Relaxed crystal structures

KU2Se6 (Immm), relaxed in r2SCAN+rVV10:
{"group": "Immm", "cell": {"a": 4.08, "b": 5.518, "c": 21.673}, "sites": [["K", "2a", 0, 0, 0], ["U", "4j", 0.5, 0, 0.3218], ["Se", "4i", 0, 0, 0.2277], ["Se", "8l", 0, 0.2431, 0.3969]]}

KZr2Se6 (Immm), relaxed in r2SCAN+rVV10:
{"group": "Immm", "cell": {"a": 3.799, "b": 5.363, "c": 21.619}, "sites": [["K", "2a", 0, 0, 0], ["Zr", "4j", 0.5, 0, 0.3205], ["Se", "4i", 0, 0, 0.2293], ["Se", "8l", 0, 0.2438, 0.392]]}

KHf2Se6 (Immm), relaxed in r2SCAN+rVV10:
{"group": "Immm", "cell": {"a": 3.766, "b": 5.36, "c": 21.559}, "sites": [["K", "2a", 0, 0, 0], ["Hf", "4j", 0.5, 0, 0.3202], ["Se", "4i", 0, 0, 0.2297], ["Se", "8l", 0, 0.2448, 0.391]]}

KTa2Se6 (Immm), relaxed in r2SCAN+rVV10:
{"group": "Immm", "cell": {"a": 3.502, "b": 5.47, "c": 21.731}, "sites": [["K", "2a", 0, 0, 0], ["Ta", "4j", 0.5, 0, 0.3214], ["Se", "4i", 0, 0, 0.2315], ["Se", "8l", 0, 0.2453, 0.3884]]}

KSc2Se6 (Immm), relaxed in r2SCAN+rVV10:
{"group": "Immm", "cell": {"a": 3.752, "b": 5.487, "c": 21.848}, "sites": [["K", "2a", 0, 0, 0], ["Sc", "4j", 0.5, 0, 0.3144], ["Se", "4i", 0, 0, 0.227], ["Se", "8l", 0, 0.2138, 0.3946]]}

KHf2Se6 (Immm), relaxed in r2SCAN:
{"group": "Immm", "cell": {"a": 3.783, "b": 5.377, "c": 21.823}, "sites": [["K", "2a", 0, 0, 0], ["Hf", "4j", 0.5, 0, 0.3196], ["Se", "4i", 0, 0, 0.2302], ["Se", "8l", 0, 0.2446, 0.3897]]}
